Relaxed structures: P63/mmc Ti(0001) on R-3c LaAlO3(0001)

13 cells of Ti(0001) on 4 of LaAlO3(0001), with [52-70] along [11-20]; the film is strained by +1.3% and +1.3% in the plane and −0.7% along its normal. The learned potential PET-MAD placed the film on the substrate, for up to three pairs of terminations. DFT then relaxed up to 6 Å on each side of the interface, with the rest of the substrate held and the rest of the film rigid, and the same atoms of each slab alone.

The interface (Al36La36O108Ti65), relaxed in r2SCAN+rVV10:
245
Lattice="-10.6992 0 0 5.3496 -9.2658 0 0 0 44.8" pbc="T T F"
O -0.601 -6.666 7.158
O -3.276 -2.033 7.158
La -2.653 -7.562 7.419
La -5.327 -2.929 7.419
O -3.919 -5.575 7.582
O -6.594 -0.942 7.582
O -6.629 -4.9 7.721
O -9.304 -0.268 7.721
Al -5.383 -5.928 8.599
Al -8.057 -1.295 8.599
Al -0.035 -6.225 8.696
Al -2.71 -1.592 8.696
O 0.151 -4.668 9.494
O -2.523 -0.035 9.494
O -4.107 -7.168 9.557
O 1.235 -7.094 9.552
O -6.658 -6.849 9.582
O -1.473 -6.817 9.619
La -7.983 -4.638 9.576
O -6.782 -2.535 9.557
O -1.44 -2.462 9.552
O -9.333 -2.216 9.582
O -4.148 -2.184 9.619
La -10.658 -0.005 9.576
La -2.711 -4.639 9.662
La -5.385 -0.006 9.662
O -5.099 -4.645 9.83
O -7.773 -0.012 9.83
Al 2.697 -7.733 10.55
Al 0.022 -3.1 10.55
Al -2.703 -7.703 10.742
Al -5.378 -3.07 10.742
O 1.406 -8.623 11.734
O 2.552 -6.178 11.735
O -2.881 -6.119 11.744
O -1.269 -3.99 11.734
O -5.556 -1.486 11.744
O -0.123 -1.545 11.735
O -3.957 -8.585 11.819
O 4.046 -8.4 11.774
O -1.255 -8.259 11.847
La -5.396 -6.215 11.791
La 0.041 -6.147 11.833
O -6.632 -3.952 11.819
O 1.371 -3.767 11.774
O -3.93 -3.626 11.847
La -8.071 -1.582 11.791
La -2.634 -1.514 11.833
Al 5.349 -9.264 12.856
Al -0.013 -9.248 12.865
Al -2.688 -4.616 12.865
Al 2.674 -4.631 12.856
O -5.199 -7.721 13.954
La -2.675 -7.721 13.954
O 0.151 -7.721 13.954
La 2.675 -7.721 13.954
O -6.762 -5.535 13.954
O -1.413 -5.535 13.954
O -4.087 -5.275 13.954
O 1.262 -5.275 13.954
O -7.874 -3.089 13.954
La -5.35 -3.089 13.954
O -2.524 -3.089 13.954
La 0 -3.089 13.954
O -9.437 -0.902 13.954
O -4.087 -0.902 13.954
O -6.762 -0.642 13.954
O -1.413 -0.642 13.954
Al -5.35 -6.177 15.043
Al 0 -6.177 15.043
Al -8.024 -1.544 15.043
Al -2.675 -1.544 15.043
O -1.262 -7.08 16.132
O 4.087 -7.08 16.132
O -3.937 -6.819 16.132
O 1.413 -6.819 16.132
O -5.5 -4.633 16.132
La -2.675 -4.633 16.132
O -0.15 -4.633 16.132
La 2.675 -4.633 16.132
O -3.937 -2.447 16.132
O 1.413 -2.447 16.132
O -6.612 -2.186 16.132
O -1.262 -2.186 16.132
O -8.175 0 16.132
La -5.35 0 16.132
O -2.825 0 16.132
La 0 0 16.132
Al -2.675 -7.721 17.22
Al 2.675 -7.721 17.22
Al -5.35 -3.089 17.22
Al 0 -3.089 17.22
O -1.413 -8.624 18.309
O 3.937 -8.624 18.309
O -4.087 -8.363 18.309
O 1.262 -8.363 18.309
La -5.35 -6.177 18.309
O -2.524 -6.177 18.309
La 0 -6.177 18.309
O 2.825 -6.177 18.309
O -4.087 -3.991 18.309
O 1.262 -3.991 18.309
O -6.762 -3.73 18.309
O -1.413 -3.73 18.309
La -8.024 -1.544 18.309
O -5.199 -1.544 18.309
La -2.675 -1.544 18.309
O 0.151 -1.544 18.309
Al -2.675 -4.633 19.398
Al 2.675 -4.633 19.398
Al -5.35 0 19.398
Al 0 0 19.398
O -5.5 -7.721 20.487
La -2.675 -7.721 20.487
O -0.15 -7.721 20.487
La 2.675 -7.721 20.487
O -3.937 -5.535 20.487
O 1.413 -5.535 20.487
O -6.612 -5.275 20.487
O -1.262 -5.275 20.487
O -8.175 -3.089 20.487
La -5.35 -3.089 20.487
O -2.825 -3.089 20.487
La 0 -3.089 20.487
O -6.612 -0.902 20.487
O -1.262 -0.902 20.487
O -9.287 -0.642 20.487
O -3.937 -0.642 20.487
Al -5.348 -6.176 21.589
Al 0 -6.18 21.578
Al -2.68 -1.553 21.582
Al -8.033 -1.548 21.602
La -5.335 -9.239 22.628
La -5.386 -0.009 22.614
O -2.554 -9.262 22.672
O -4.07 -7.056 22.666
O 1.264 -7.084 22.665
O 3.95 -6.856 22.652
O -1.399 -6.848 22.67
La -2.7 -4.67 22.662
La -7.999 -4.625 22.672
O -5.208 -4.637 22.677
O 0.117 -4.647 22.684
O -1.437 -2.469 22.675
O -6.757 -2.429 22.685
O -4.095 -2.197 22.693
O 1.23 -2.186 22.655
O -2.54 -0.018 22.681
Al 2.684 -7.726 23.716
Al -0.006 -3.09 23.72
Al -2.684 -7.723 23.818
Al -5.363 -3.11 23.832
O -4.011 -8.589 24.796
O -1.255 -8.411 24.815
O 2.564 -6.18 24.803
O -2.766 -6.142 24.81
La -0.052 -6.143 24.822
O -6.636 -4.041 24.785
O -3.894 -3.792 24.845
O 1.441 -3.755 24.789
La -2.724 -1.664 24.811
O -0.228 -1.539 24.831
O 1.368 -8.61 24.853
O 4.045 -8.396 24.878
La -5.304 -6.128 24.929
O -1.267 -3.957 24.914
O -5.475 -1.557 24.888
La -8.001 -1.522 24.969
Al -5.413 -0.031 25.735
Al -10.658 -0.017 25.771
Al -7.934 -4.647 25.887
Al -2.713 -4.734 25.969
La 2.523 -7.681 26.836
La 0.209 -3.095 26.859
O 1.276 -5.458 26.973
O -6.644 -5.662 27.1
O 4.83 -8.636 27.344
O -2.359 -1.839 27.317
O -7.425 -0.635 27.3
O -4.743 -0.001 27.351
Ti -9.196 -0.098 28.251
Ti -5.194 -4.404 28.367
Ti -1.043 -8.611 28.541
Ti -2.978 -6.272 28.51
Ti -7.22 -2.199 28.522
Ti -4.189 -1.521 28.542
Ti -0.068 -5.795 28.571
Ti 2.679 -4.934 28.558
Ti -2.258 -3.561 28.613
Ti -5.675 -7.147 28.693
Ti -1.359 -0.745 28.705
Ti 1.664 -8.164 29.263
Ti 0.559 -2.849 29.323
Ti -2.82 -8.063 30.67
Ti -4.651 -5.861 30.804
Ti -1.777 -5.233 30.828
Ti -6.785 -3.842 30.785
Ti -3.997 -3.226 30.75
Ti -5.875 -0.953 30.759
Ti -5.509 -8.921 30.925
Ti 3.209 -6.636 30.856
Ti -8.672 -1.56 30.92
Ti 0.013 -7.393 30.973
Ti 1.107 -4.754 30.981
Ti -3.038 -0.465 31.021
Ti -1.164 -2.434 31.052
Ti -1.008 -8.601 33.175
Ti 1.872 -7.888 33.175
Ti -5.946 -7.175 33.175
Ti -3.066 -6.463 33.175
Ti -0.185 -5.75 33.175
Ti 2.695 -5.037 33.175
Ti -5.123 -4.324 33.175
Ti -2.243 -3.612 33.175
Ti 0.638 -2.899 33.175
Ti -7.181 -2.186 33.175
Ti -4.3 -1.473 33.175
Ti -1.42 -0.761 33.175
Ti -9.238 -0.048 33.175
Ti -5.536 -8.843 35.518
Ti -2.656 -8.13 35.518
Ti 0.225 -7.417 35.518
Ti 3.105 -6.705 35.518
Ti -4.713 -5.992 35.518
Ti -1.833 -5.279 35.518
Ti 1.048 -4.566 35.518
Ti -6.771 -3.854 35.518
Ti -3.89 -3.141 35.518
Ti -1.01 -2.428 35.518
Ti -8.828 -1.715 35.518
Ti -5.948 -1.003 35.518
Ti -3.067 -0.29 35.518
Ti -1.01 -8.608 37.67
Ti 1.871 -7.895 37.67
Ti -5.948 -7.182 37.67
Ti -3.067 -6.47 37.67
Ti -0.187 -5.757 37.67
Ti 2.694 -5.044 37.67
Ti -5.125 -4.331 37.67
Ti -2.244 -3.619 37.67
Ti 0.637 -2.906 37.67
Ti -7.182 -2.193 37.67
Ti -4.302 -1.48 37.67
Ti -1.421 -0.767 37.67
Ti -9.24 -0.055 37.67

The strained slab of P63/mmc Ti(0001) alone (Ti65), relaxed in r2SCAN+rVV10:
65
Lattice="-10.6992 0 0 5.3496 -9.2658 0 0 0 22.4" pbc="T T F"
Ti -1.09 -8.676 6.734
Ti 1.791 -7.963 6.734
Ti -6.028 -7.25 6.734
Ti -3.147 -6.538 6.734
Ti -0.267 -5.825 6.734
Ti 2.614 -5.112 6.734
Ti -5.205 -4.399 6.734
Ti -2.324 -3.687 6.734
Ti 0.556 -2.974 6.734
Ti -7.262 -2.261 6.734
Ti -4.382 -1.548 6.734
Ti -1.501 -0.836 6.734
Ti -9.32 -0.123 6.734
Ti 5.081 -8.914 8.864
Ti -2.738 -8.201 8.864
Ti 0.143 -7.488 8.864
Ti 3.023 -6.776 8.864
Ti -4.795 -6.063 8.864
Ti -1.915 -5.35 8.864
Ti 0.966 -4.637 8.864
Ti -6.853 -3.925 8.864
Ti -3.972 -3.212 8.864
Ti -1.092 -2.499 8.864
Ti -8.91 -1.786 8.864
Ti -6.03 -1.074 8.864
Ti -3.149 -0.361 8.864
Ti -1.098 -8.673 11.197
Ti 1.783 -7.96 11.197
Ti -6.036 -7.247 11.197
Ti -3.156 -6.534 11.197
Ti -0.275 -5.822 11.197
Ti 2.606 -5.109 11.197
Ti -5.213 -4.396 11.197
Ti -2.333 -3.683 11.197
Ti 0.548 -2.971 11.197
Ti -7.271 -2.258 11.197
Ti -4.39 -1.545 11.197
Ti -1.51 -0.832 11.197
Ti -9.328 -0.12 11.197
Ti 5.073 -8.915 13.539
Ti -2.746 -8.202 13.539
Ti 0.135 -7.489 13.539
Ti 3.016 -6.776 13.539
Ti -4.803 -6.064 13.539
Ti -1.923 -5.351 13.539
Ti 0.958 -4.638 13.539
Ti -6.861 -3.925 13.539
Ti -3.98 -3.213 13.539
Ti -1.099 -2.5 13.539
Ti -8.918 -1.787 13.539
Ti -6.038 -1.074 13.539
Ti -3.157 -0.362 13.539
Ti -1.099 -8.68 15.691
Ti 1.781 -7.967 15.691
Ti -6.037 -7.254 15.691
Ti -3.157 -6.541 15.691
Ti -0.276 -5.829 15.691
Ti 2.604 -5.116 15.691
Ti -5.214 -4.403 15.691
Ti -2.334 -3.69 15.691
Ti 0.547 -2.978 15.691
Ti -7.272 -2.265 15.691
Ti -4.391 -1.552 15.691
Ti -1.511 -0.839 15.691
Ti -9.329 -0.127 15.691
